Relaxed crystal structures

WO2 (P21/c), relaxed in r2SCAN+U:
{"group": "P2_1/c", "cell": {"a": 5.177, "b": 5.529, "c": 5.681, "beta": 117.84}, "sites": [["W", "4e", 0.23, 0.1126, 0.0297], ["O", "4e", 0.0297, 0.1297, 0.2642], ["O", "4e", 0.4768, 0.1517, 0.8197]]}

WO2 (C2/c), relaxed in r2SCAN+U:
{"group": "C2/c", "cell": {"a": 5.608, "b": 5.55, "c": 5.734, "beta": 118.11}, "sites": [["W", "4e", 0, 0.1326, 0.25], ["O", "8f", 0.2041, 0.1348, 0.6712]]}

YWO4 (P21/m), relaxed in r2SCAN+U:
{"group": "P2_1/m", "cell": {"a": 6.459, "b": 3.728, "c": 7.216, "beta": 110.06}, "sites": [["Y", "2e", 0.6588, 0.75, 0.2115], ["W", "2e", 0.1403, 0.25, 0.2145], ["O", "2e", 0.3086, 0.25, 0.4624], ["O", "2e", 0.9317, 0.25, 0.8755], ["O", "2e", 0.856, 0.25, 0.2565], ["O", "2e", 0.4015, 0.25, 0.1142]]}

Y2W2O7 (Imma), relaxed in r2SCAN+U:
{"group": "Imma", "cell": {"a": 7.202, "b": 7.393, "c": 10.304}, "sites": [["W", "4a", 0, 0, 0], ["W", "4c", 0.25, 0.25, 0.25], ["Y", "4b", 0, 0, 0.5], ["Y", "4d", 0.25, 0.25, 0.75], ["O", "4e", 0, 0.25, 0.6205], ["O", "4e", 0, 0.25, 0.9066], ["O", "4e", 0, 0.25, 0.3379], ["O", "16j", 0.2118, 0.4669, 0.1281]]}

YW2O6 (C2/m), relaxed in r2SCAN+U:
{"group": "C2/m", "cell": {"a": 9.875, "b": 3.973, "c": 6.93, "beta": 117.27}, "sites": [["Y", "2a", 0, 0, 0], ["W", "4i", 0.8172, 0, 0.387], ["O", "4i", 0.9874, 0, 0.3118], ["O", "4i", 0.65, 0, 0.1123], ["O", "4i", 0.2906, 0, 0.4158]]}

YWO4 (P2/c), relaxed in r2SCAN+U:
{"group": "P2/c", "cell": {"a": 5.126, "b": 5.455, "c": 5.272, "beta": 96.61}, "sites": [["Y", "2e", 0, 0.2357, 0.25], ["W", "2f", 0.5, 0.6944, 0.25], ["O", "4g", 0.245, 0.088, 0.6068], ["O", "4g", 0.2664, 0.4349, 0.9855]]}

Y2W2O7 (C2), relaxed in r2SCAN+U:
{"group": "C2", "cell": {"a": 12.537, "b": 7.464, "c": 7.052, "beta": 123.95}, "sites": [["Y", "4c", 0.0009, 0, 0.2374], ["Y", "4c", 0.2118, 0.6717, 0.7102], ["W", "4c", 0.0012, 0.4314, 0.2159], ["W", "4c", 0.2469, 0.6909, 0.2477], ["O", "2a", 0, 0.2329, 0], ["O", "2b", 0, 0.5427, 0.5], ["O", "4c", 0.1258, 0.6484, 0.3332], ["O", "4c", 0.134, 0.6326, 0.9282], ["O", "4c", 0.1359, 0.2433, 0.8447], ["O", "4c", 0.1412, 0.2424, 0.426], ["O", "4c", 0.1435, 0.9563, 0.6429], ["O", "4c", 0.1541, 0.9324, 0.1506]]}

WO2 (Pbcn), relaxed in HSE06:
{"group": "Pbcn", "cell": {"a": 4.889, "b": 5.66, "c": 4.687}, "sites": [["W", "4c", 0, 0.105, 0.25], ["O", "8d", 0.2528, 0.3531, 0.3989]]}
